Relaxed structures: Rb2Li2ZrTe4

In Rb2Li2ZrTe4, a fraction x of the Rb atoms was replaced by K. Every composition used one cell of 9 atoms with 2 of these sites, and the atoms and the lattice relaxed.

Rb2Li2ZrTe4 (C222), relaxed in WC (GPAW):
{"group": "C222", "cell": {"a": 6.598, "b": 14.395, "c": 6.584}, "sites": [["Li", "2a", 0, 0, 0], ["Li", "2c", 0, 0.5, 0.5], ["Rb", "4k", 0.25, 0.25, 0.2553], ["Te", "8l", 0.2406, 0.3928, 0.7599], ["Zr", "2b", 0, 0.5, 0]]}

Rb2Li2ZrTe4 (C222), relaxed in LDA (SIESTA):
{"group": "C222", "cell": {"a": 6.475, "b": 14.055, "c": 6.461}, "sites": [["Li", "2a", 0, 0, 0], ["Li", "2c", 0, 0.5, 0.5], ["Rb", "4k", 0.25, 0.25, 0.2548], ["Te", "8l", 0.2454, 0.3914, 0.7552], ["Zr", "2b", 0, 0.5, 0]]}

KRbLi2ZrTe4 (P2), relaxed in PBEsol (our DFT code):
{"group": "P2", "cell": {"a": 6.54, "b": 6.525, "c": 7.797, "beta": 113.6}, "sites": [["K", "1d", 0.5, 0.7541, 0.5], ["Li", "1a", 0, 0.9987, 0], ["Li", "1c", 0.5, 0.4987, 0], ["Rb", "1b", 0, 0.2563, 0.5], ["Te", "2e", 0.154, 0.7563, 0.7834], ["Te", "2e", 0.3617, 0.2407, 0.2168], ["Zr", "1c", 0.5, 0.9983, 0]]}

KRbLi2ZrTe4 (P2), relaxed in WC (GPAW):
{"group": "P2", "cell": {"a": 6.562, "b": 6.544, "c": 7.799, "beta": 113.62}, "sites": [["K", "1d", 0.5, 0.7534, 0.5], ["Li", "1a", 0, 0.9986, 0], ["Li", "1c", 0.5, 0.4986, 0], ["Rb", "1b", 0, 0.2573, 0.5], ["Te", "2e", 0.1552, 0.7575, 0.7828], ["Te", "2e", 0.3629, 0.2394, 0.2173], ["Zr", "1c", 0.5, 0.9983, 0]]}

KRbLi2ZrTe4 (P2), relaxed in LDA (SIESTA):
{"group": "P2", "cell": {"a": 6.429, "b": 6.419, "c": 7.645, "beta": 113.89}, "sites": [["K", "1d", 0.5, 0.7531, 0.5], ["Li", "1a", 0, 0.9996, 0], ["Li", "1c", 0.5, 0.499, 0], ["Rb", "1b", 0, 0.2547, 0.5], ["Te", "2e", 0.1476, 0.753, 0.7803], ["Te", "2e", 0.3607, 0.2445, 0.2202], ["Zr", "1c", 0.5, 0.9985, 0]]}

K2Li2ZrTe4 (C222), relaxed in LDA (SIESTA):
{"group": "C222", "cell": {"a": 6.37, "b": 13.897, "c": 6.361}, "sites": [["K", "4k", 0.25, 0.25, 0.2485], ["Li", "2a", 0, 0, 0], ["Li", "2c", 0, 0.5, 0.5], ["Te", "8l", 0.2474, 0.3886, 0.7529], ["Zr", "2b", 0, 0.5, 0]]}
